Relaxed structures: amorphous Ti50Mg34Zr16 oxide

A learned potential made each cell by melting and quenching, and DFT then relaxed it at 0 K.

A cell of the glass, with its volume free (Mg13O63Ti19Zr6), relaxed in r2SCAN+rVV10:
101
Lattice="10.4517 0 0 0 10.4517 0 0 0 10.4517" pbc="T T T"
O 5.454 5.064 0.055
O 5.313 10.105 0.12
O 5.945 2.686 0.177
O 8.435 0.341 0.532
O 4.298 7.399 0.476
O 10.086 8.567 0.64
Mg 10.084 1.561 0.735
Mg 6.627 0.963 0.811
O 9.102 3.268 0.781
O 1.402 2.419 0.926
O 2.998 4.413 0.964
Zr 6.523 6.628 1.096
O 1.678 7.124 1.301
Ti 4.503 9.051 1.29
O 2.635 9.95 1.288
Ti 5.175 3.631 1.558
Mg 3.348 6.224 1.746
O 8.087 6.067 2.196
O 6.002 8.263 2.175
Zr 0.994 8.842 2.171
O 10.356 0.262 2.267
Ti 1.93 3.51 2.308
O 4.046 2.457 2.409
O 5.129 5.491 2.458
O 6.77 3.462 2.645
Mg 8.881 4.182 2.577
O 0.499 4.458 2.742
Mg 2.965 0.759 2.817
O 6.909 0.821 2.783
Ti 8.795 0.231 3.213
O 4.373 9.863 3.158
O 8.195 8.979 3.345
O 3.232 7.209 3.549
O 0.205 7.473 3.522
O 8.887 2.264 3.632
O 1.865 2.196 3.773
O 2.948 4.643 3.772
Mg 6.246 9.596 3.799
Mg 1.351 5.902 3.926
Zr 8.744 7.067 3.879
O 1.917 9.758 3.896
Ti 7.048 2.313 4.062
Ti 4.781 5.383 4.296
Ti 3.548 8.72 4.438
O 8.992 5.083 4.522
Mg 0.126 2.078 4.708
O 5.158 3.674 4.668
O 9.906 0.069 4.82
Ti 3.406 2.891 4.779
O 6.32 6.239 4.996
O 7.294 0.35 5.174
O 5.179 8.561 5.319
O 4.019 1.313 5.379
O 8.924 7.791 5.714
Ti 1.054 9.947 5.664
O 7.445 3.076 5.77
O 1.087 5.752 5.849
O 2.501 8.714 6.041
Ti 8.826 4.288 6.127
O 3.957 6.034 6.056
O 10.251 3.201 6.274
O 1.368 1.13 6.43
O 2.88 3.481 6.426
Zr 8.44 9.647 6.444
Ti 5.622 7.111 6.48
Ti 2.468 5.318 6.893
Mg 10.348 7.064 6.926
O 0.112 9.182 6.977
O 9.024 1.145 7.152
O 6.994 8.072 7.241
Mg 7.136 1.873 7.345
Zr 4.026 1.572 7.459
O 8.959 5.559 7.461
O 5.702 0.57 7.702
Ti 0.118 1.747 7.687
O 5.392 3.118 7.933
Ti 2.757 8.558 7.942
O 6.136 5.765 8.019
O 1.652 6.878 7.983
O 4.45 7.878 8.089
O 3.138 10.335 8.138
O 7.987 9.899 8.499
O 7.974 3.232 8.626
Ti 7.786 6.794 8.584
O 2.972 4.92 8.76
O 9.458 7.679 8.82
Mg 5.986 9.35 8.753
O 0.336 3.158 8.866
Ti 6.339 3.997 9.126
O 2.83 2.191 9.168
Mg 4.45 6.253 9.257
O 0.159 0.551 9.402
O 1.901 8.766 9.548
Ti 9.311 4.176 9.745
Ti 2.037 3.688 9.825
Ti 9.237 9.726 9.776
Mg 2.212 0.304 9.893
O 6.877 7.783 9.886
O 7.934 5.462 9.978
Zr 0.733 7.15 9.952
O 0.451 5.147 10.139

A cell of the glass, with its volume free (Mg13O63Ti19Zr6), relaxed in r2SCAN+rVV10:
101
Lattice="10.4867 0 0 0 10.4867 0 0 0 10.4867" pbc="T T T"
O 0.304 9.984 0.023
O 5.137 6.122 0.125
O 0.679 6.853 0.123
Ti 10.084 8.326 0.196
Zr 4.559 4.193 0.382
O 7.783 5.363 0.365
Ti 6.711 6.983 0.351
Zr 10.192 1.484 0.476
O 2.683 5.072 0.52
O 10.313 4.198 0.616
Ti 2.264 6.826 0.887
O 4.337 10.319 0.853
O 7.455 10.318 0.945
O 8.438 2.392 1.327
Mg 3.324 1.451 1.434
O 1.391 1.922 1.448
Ti 8.691 4.272 1.496
Ti 5.783 9.556 1.724
Mg 1.549 3.967 1.798
O 2.177 8.47 1.937
O 6.618 7.582 2.007
O 9.853 8.072 2.04
O 6.024 4.302 2.13
O 3.673 3.342 2.269
O 9.848 0.6 2.411
Ti 7.855 1.013 2.632
O 6.012 0.685 2.72
O 1.654 5.968 2.678
O 8.755 5.335 2.917
O 3.097 0.636 3.177
Mg 6.909 5.965 3.217
O 4.665 8.991 3.161
Mg 1.088 1.491 3.327
Ti 2.794 9.323 3.346
Ti 9.862 9.363 3.332
O 0.47 3.499 3.408
Mg 10.23 6.499 3.405
Ti 4.894 3.949 3.515
O 8.09 9.788 3.63
O 4.357 5.768 3.69
O 7.893 2.131 4.027
O 1.045 9.975 4.122
Ti 2.549 6.006 4.29
Mg 4.828 0.511 4.372
Mg 5.032 7.77 4.636
O 5.296 2.469 4.712
O 6.618 4.599 4.732
O 6.872 7.18 4.742
O 2.909 7.777 4.688
O 9.776 8.09 4.659
O 0.648 5.839 5.075
O 1.357 1.905 5.247
Zr 0.503 3.743 5.329
Ti 6.991 2.878 5.429
O 2.794 4.459 5.38
O 5.995 9.597 5.415
Zr 7.91 8.909 5.57
O 3.356 10.263 5.701
Ti 1.598 0.168 5.874
O 9.18 3.108 6.096
O 9.193 10.44 6.054
Zr 6.636 5.916 6.381
Mg 0.328 7.34 6.393
O 4.822 6.647 6.472
O 8.562 7.027 6.568
Mg 3.119 8.305 6.643
O 1.293 9.038 6.759
O 6.912 1.541 6.888
O 6.592 3.952 7.199
Ti 2.806 4.987 7.249
Mg 5.708 10.086 7.226
Zr 9.229 1.442 7.308
O 2.19 6.631 7.255
O 0.788 0.986 7.537
O 3.96 2.227 7.573
O 1.202 4.076 7.61
O 7.445 9.059 7.82
O 4.459 8.785 8.008
Ti 5.675 2.416 8.184
Ti 8.573 7.338 8.372
O 6.79 6.394 8.515
Mg 0.887 9.753 8.548
O 3.98 4.856 8.599
O 10.171 8.191 8.611
O 9.388 5.626 8.672
Mg 4.693 6.759 8.657
Ti 2.543 1.873 8.807
O 9.031 3.102 8.889
O 5.858 0.57 8.978
Mg 7.559 4.519 8.998
O 2.672 0.08 9.145
Ti 10.44 4.156 9.124
O 8.809 0.565 9.199
O 0.936 2.468 9.555
Ti 7.332 10.031 9.574
O 6.088 3.341 9.702
Ti 4.038 9.366 9.716
O 3.208 7.807 10.043
O 3.582 2.423 10.192
O 8.265 8.101 10.198
O 5.841 8.689 10.29

A cell of the glass, with its volume free (Mg13O63Ti19Zr6), relaxed in r2SCAN+rVV10:
101
Lattice="10.3673 0 0 0 10.3673 0 0 0 10.3673" pbc="T T T"
O 2.773 5.091 0.177
Ti 7.169 7.745 0.186
O 1.212 9.899 0.39
Ti 5.307 0.21 0.481
O 0.624 7.527 0.606
Ti 9.771 9.132 0.614
O 7.954 6.029 0.679
O 5.155 4.37 0.799
O 0.132 4.623 0.849
Mg 1.45 1.395 0.901
Mg 8.489 1.733 1.02
Ti 1.296 5.874 1.036
O 5.687 6.908 0.986
O 3.133 7.787 1.038
O 7.573 3.566 1.183
O 8.1 8.618 1.434
O 2.524 2.829 1.699
Ti 6.748 5.101 1.705
O 5.305 9.33 1.822
Ti 3.612 4.316 1.872
O 4.902 1.445 1.983
O 10.233 1.873 2.133
Mg 1.69 8.81 2.174
Ti 4.53 7.721 2.348
O 10.185 9.508 2.503
O 2.149 0.361 2.608
O 7.612 0.691 2.55
Mg 0.694 3.594 2.606
O 1.996 5.286 2.71
O 4.607 5.794 2.837
Ti 3.199 1.669 3.29
Mg 8.358 9.262 3.286
Ti 6.091 0.97 3.411
O 4.047 3.397 3.499
O 9.512 4.358 3.533
O 7.055 5.062 3.593
O 2.849 7.956 3.569
Zr 0.336 0.708 3.822
O 0.284 6.952 3.809
O 5.256 8.217 4.055
O 1.64 2.399 4.243
O 6.425 2.607 4.159
O 7.898 7.584 4.163
O 4.292 0.539 4.316
Ti 8.235 3.269 4.28
Zr 5.152 4.611 4.545
Ti 1.899 6.457 4.454
O 9.03 1.685 4.845
Zr 9.053 6.002 4.781
O 6.905 10.019 4.84
O 9.622 9.682 5.053
Zr 3.679 9.105 5.233
O 1.794 10.108 5.226
O 3.328 5.345 5.303
Ti 6.612 8.092 5.374
O 0.638 5.318 5.702
O 8.404 4.153 5.804
Mg 1.587 3.499 5.975
O 2.188 7.639 6.026
Ti 8.234 0.339 6.078
O 5.713 4.126 6.344
O 7.279 6.403 6.324
O 4.947 7.705 6.363
O 9.675 7.384 6.471
Zr 0.614 9.15 6.576
O 0.149 2.597 7.088
Mg 3.481 6.395 7.102
O 7.388 8.94 7.051
O 4.312 10.193 7.08
O 2.949 2.614 7.181
O 7.519 1.432 7.276
O 9.609 0.027 7.541
Mg 8.518 3.164 7.508
Ti 0.526 6.103 7.485
Ti 6.223 5.17 7.685
Ti 8.263 7.356 7.838
O 1.979 5.074 7.913
Ti 3.401 0.965 8.122
Mg 5.345 8.631 8.068
O 1.793 10.303 8.055
O 0.997 7.763 8.28
O 4.511 5.072 8.415
O 9.382 5.638 8.357
Ti 0.158 1.601 8.535
O 7.173 4.08 8.723
O 6.642 6.851 8.718
O 3.785 7.616 8.745
Ti 3.02 3.62 8.755
Mg 7.747 0.133 8.907
O 4.348 2.432 9.205
O 1.719 2.262 9.435
O 9.302 2.662 9.365
O 8.761 8.216 9.384
Zr 2.293 8.667 9.581
O 6.268 9.248 9.686
O 3.762 10.338 9.8
Mg 6.067 3.044 10.024
Mg 4.362 6.237 10.029
Mg 8.862 4.52 10.083
O 9.281 0.295 10.194
O 6.716 1.255 10.27

A cell of the glass, with its volume free (Mg13O63Ti19Zr6), relaxed in r2SCAN+rVV10:
101
Lattice="10.4497 0 0 0 10.4497 0 0 0 10.4497" pbc="T T T"
Ti 6.417 8.946 0.023
O 6.186 4.595 0.077
O 0.715 3.534 0.215
O 0.957 5.976 0.239
Zr 8.675 0.719 0.625
O 1.859 1.571 0.612
O 6.829 1.719 0.727
O 3.442 6.855 0.741
O 2.98 9.812 0.789
O 8.612 4.845 0.938
O 0.952 8.339 0.878
O 6.647 7.21 1.123
O 4.317 1.85 1.211
Ti 7.338 3.407 1.208
O 7.85 9.337 1.217
Mg 5.036 5.886 1.281
Ti 1.386 10.262 1.288
Ti 3.095 3.006 1.459
O 5.452 9.393 1.55
Ti 1.865 6.757 1.698
Mg 9.509 8.208 1.747
Mg 10.217 4.11 1.829
O 8.92 2.451 1.924
Mg 5.62 0.819 2.206
O 9.869 10.262 2.256
O 4.168 4.374 2.397
O 1.55 5.147 2.701
O 6.668 3.632 2.837
Ti 6.677 8.42 2.774
O 2.413 2.413 3.149
O 0.414 7.335 3.131
O 3.015 7.822 3.234
O 1.811 10.252 3.191
O 5.576 6.598 3.27
O 7.104 0.076 3.401
O 8.328 8.251 3.488
O 9.616 4.524 3.737
Mg 8.346 2.976 3.888
Ti 5.398 4.654 3.865
Ti 9 10.225 3.89
O 4.595 0.691 3.992
Mg 2.733 4.115 4.029
Ti 2.779 0.96 4.325
Ti 0.307 5.771 4.33
Ti 1.48 8.61 4.321
Ti 4.298 7.416 4.415
O 5.641 8.77 4.481
O 9.471 1.447 4.579
O 3.847 5.628 4.763
O 4.591 3.338 4.863
O 10.338 9.31 4.976
O 7.008 1.942 5.128
O 6.795 4.603 5.145
Ti 6.009 0.164 5.151
O 1.704 7.176 5.438
O 1.425 4.578 5.472
O 2.53 9.683 5.562
O 9.6 6.4 5.651
O 2.142 1.82 5.806
O 8.031 10.07 5.751
Mg 9.015 8.283 6.119
Ti 5.896 2.994 6.187
Mg 0.58 2.936 6.348
Ti 8.694 1.267 6.359
O 4.981 1.371 6.52
O 9.052 3.341 6.493
Zr 8.166 5.28 6.476
Zr 2.753 5.767 6.646
O 7.317 7.218 6.624
O 4.318 7.253 6.578
O 5.867 9.667 6.938
O 10.278 1.003 7.224
Zr 1.335 9.941 7.265
Mg 3.224 2.229 7.442
Ti 5.842 7.901 7.363
O 3.715 4.22 7.482
O 6.482 4.062 7.624
O 7.354 1.621 7.65
O 10.223 8.613 7.674
O 1.215 3.236 8.248
O 1.472 6.017 8.231
Ti 5.916 0.583 8.349
Mg 8.239 3.246 8.409
O 2.197 0.868 8.52
O 8.642 5.254 8.464
O 2.147 8.634 8.666
O 4.783 1.927 8.924
Mg 4.983 3.912 9.065
O 6.135 7.406 9.121
Zr 0.488 7.603 9.29
O 4.889 9.727 9.401
O 7.338 10.245 9.44
Ti 1.676 4.579 9.533
Ti 0.642 1.881 9.552
O 9.238 2.193 9.653
Mg 3.585 0.799 10.065
Zr 7.761 6.09 10.098
Mg 3.511 8.432 10.051
O 0.077 0.108 10.21
O 3.293 4.08 10.245
O 9.112 7.524 10.264

A cell of the glass, with its volume free (Mg13O63Ti19Zr6), relaxed in r2SCAN+rVV10:
101
Lattice="10.4082 0 0 0 10.4082 0 0 0 10.4082" pbc="T T T"
O 9.621 7.012 0.051
Ti 0.854 8.107 0.115
Ti 6.892 5.059 0.232
O 0.171 9.736 0.296
Ti 5.146 2.498 0.441
O 5.143 5.527 0.421
Mg 2.53 4.594 0.528
O 6.394 1.189 0.736
Ti 10.161 2.93 0.699
Mg 1.987 0.444 0.772
O 3.872 1.136 0.885
O 7.784 8.547 1.1
O 2.305 8.658 1.147
O 1.161 2.186 1.44
O 0.624 4.738 1.384
O 4.847 9.073 1.427
Mg 8.156 0.904 1.703
O 3.792 3.398 1.715
O 6.421 3.7 1.733
O 7.833 5.778 1.738
Ti 8.738 7.329 1.968
O 2.903 6 2.079
Ti 3.658 7.803 2.192
O 9.102 2.802 2.314
O 0.304 7.454 2.278
Zr 4.932 4.95 2.601
Mg 6.389 8.794 2.585
Ti 0.97 5.786 2.769
O 5.251 7.008 2.816
O 9.835 10.378 2.755
O 2.118 0.472 2.929
Ti 3.28 1.893 3.051
Mg 1.106 9.177 3.094
Ti 8.162 4.214 3.211
O 7.168 0.129 3.311
Mg 0.328 1.728 3.257
O 9.684 5.316 3.606
O 7.954 7.872 3.62
O 2.768 8.262 3.765
O 4.6 1.095 3.938
O 6.53 5.123 3.982
O 4.253 3.769 4.189
O 1.944 2.592 4.359
Zr 8.903 9.734 4.372
O 5.631 8.838 4.529
O 1.683 5.654 4.565
O 7.973 3.226 4.652
Ti 5.958 0.179 4.863
O 10.371 8.454 4.919
O 9.793 1.348 5.058
Zr 6.335 6.946 5.061
O 4.183 6.281 5.217
Mg 10.194 6.343 5.318
Mg 5.958 3.774 5.405
Ti 2.779 7.353 5.378
Zr 2.819 4.154 5.595
O 7.717 0.029 5.822
O 8.296 6.379 5.849
Mg 1.186 1.499 5.977
O 6.267 1.937 5.996
Ti 8.266 1.876 6.09
O 1.279 7.007 6.601
O 6.095 5.306 6.744
O 5.133 10.238 6.699
O 1.393 3.256 6.894
O 4.411 3.453 6.871
O 6.314 7.841 6.882
O 3.279 8.401 6.856
Mg 0.07 8.514 6.985
O 2.989 1.349 7.142
O 0.665 10.374 7.075
O 8.125 3.689 7.214
Ti 4.814 1.577 7.293
O 2.935 5.32 7.449
Ti 7.92 5.453 7.372
O 8.754 1.427 7.799
Ti 5.123 8.679 7.861
Mg 2.423 10.046 7.931
O 9.763 5.808 7.98
Ti 2.463 6.951 8.195
O 9.111 8.931 8.341
Zr 4.836 5.003 8.389
Ti 2.119 2.735 8.517
O 4.297 6.987 8.684
Zr 9.991 0.2 8.84
O 1.375 8.489 8.772
O 5.159 1.468 9.033
Mg 7.987 2.732 9.039
O 7.158 6.138 9.082
O 3.813 9.642 9.211
O 1.561 1.14 9.274
O 6.27 9.185 9.26
O 3.526 3.612 9.462
O 6.251 3.646 9.475
O 0.815 3.678 9.539
Mg 7.866 8.044 9.515
Ti 10.235 5.401 9.604
O 1.676 6.209 9.798
O 8.815 4.251 10.172
O 9.126 1.57 10.352
Ti 5.075 10.175 10.353

A cell of the glass, with its volume free (Mg13O63Ti19Zr6), relaxed in r2SCAN+rVV10:
101
Lattice="10.4035 0 0 0 10.4035 0 0 0 10.4035" pbc="T T T"
O 4.484 4.16 -0.001
Zr 8.226 5.532 0.129
O 4.241 6.628 0.08
Ti 5.335 8.131 0.326
O 3.501 9.089 0.308
O 4.177 1.692 0.388
O 7.05 7.437 0.418
Mg 0.095 7.669 0.427
O 5.843 10.029 0.433
Ti 7.857 0.693 0.454
O 9.52 1.457 0.535
O 1.615 6.134 0.535
Ti 5.705 3.054 0.759
O 2.004 3.519 1.153
O 9.885 4.336 1.192
O 1.717 0.981 1.291
O 6.932 4.361 1.262
Zr 3.291 5.174 1.454
O 9.187 6.748 1.543
O 6.658 1.566 1.822
O 0.394 9.075 1.764
O 8.112 9.738 1.78
Mg 2.373 9.572 1.944
Ti 3.174 2.019 2.036
Zr 0.265 2.512 2.01
Ti 5.762 0.028 2.356
O 4.574 3.266 2.366
Mg 7.566 7.717 2.388
O 5.569 8.445 2.423
O 4.006 0.403 2.717
O 4.841 5.846 2.79
Ti 9.649 5.498 2.925
O 2.808 8.007 3.04
Ti 9.66 9.638 3.02
O 9.957 0.994 3.188
O 2.263 5.158 3.223
Mg 6.363 4.39 3.372
O 1.928 2.215 3.502
O 7.948 5.737 3.51
O 10.311 3.855 3.691
Ti 4.45 7.324 3.665
O 0.175 6.757 3.831
O 6.627 0.215 4.09
O 8.314 8.59 4.122
O 7.731 2.989 4.334
O 0.788 9.376 4.369
Ti 1.945 3.956 4.506
Ti 1.516 7.726 4.497
O 5.942 7.415 4.805
Mg 0.856 0.967 4.873
O 3.669 3.688 4.937
Ti 7.377 1.556 5.228
Ti 6.904 9.082 5.247
O 3.334 7.142 5.317
O 6.083 4.769 5.398
Mg 7.523 6.141 5.424
Mg 9.498 3.444 5.49
O 9.264 1.026 5.605
O 4.926 9.425 5.835
O 1.462 5.145 5.869
O 5.684 2.035 6.04
O 0.919 2.69 5.999
O 2.145 0.332 6.348
Ti 4.847 3.871 6.281
Mg 4.133 0.736 6.417
O 8.886 5.116 6.402
O 1 7.542 6.429
O 7.228 10.297 6.615
O 7.11 7.661 6.792
Ti 2.386 6.198 6.944
Zr 4.88 7.76 6.852
Ti 8.994 0.369 7.345
O 8.02 2.288 7.3
O 3.445 2.588 7.251
O 4.215 5.641 7.304
O 9.495 9.019 7.321
Ti 1.802 2.055 7.537
Mg 10.061 6.157 7.576
Zr 1.267 9.295 7.6
Mg 7.877 4.263 7.829
O 3.053 8.036 7.842
Ti 6.331 1.908 8.036
O 5.847 3.656 8.013
O 0.185 0.801 8.13
O 5.076 0.554 8.24
O 1.456 5.801 8.489
Zr 7.728 8.178 8.673
O 5.585 8.232 8.822
O 2.477 0.495 8.879
O 7.063 5.754 8.884
O 1.317 3.093 9.047
O 9.489 4.591 9.118
Mg 5.154 5.332 9.051
O 8.073 10.182 9.201
O 9.293 7.121 9.288
O 1.018 8.823 9.534
Ti 4.051 0.247 9.742
Mg 2.592 7.519 9.739
O 6.839 2.137 9.84
Ti 0.794 4.53 9.918
Mg 0.736 0.433 10.071
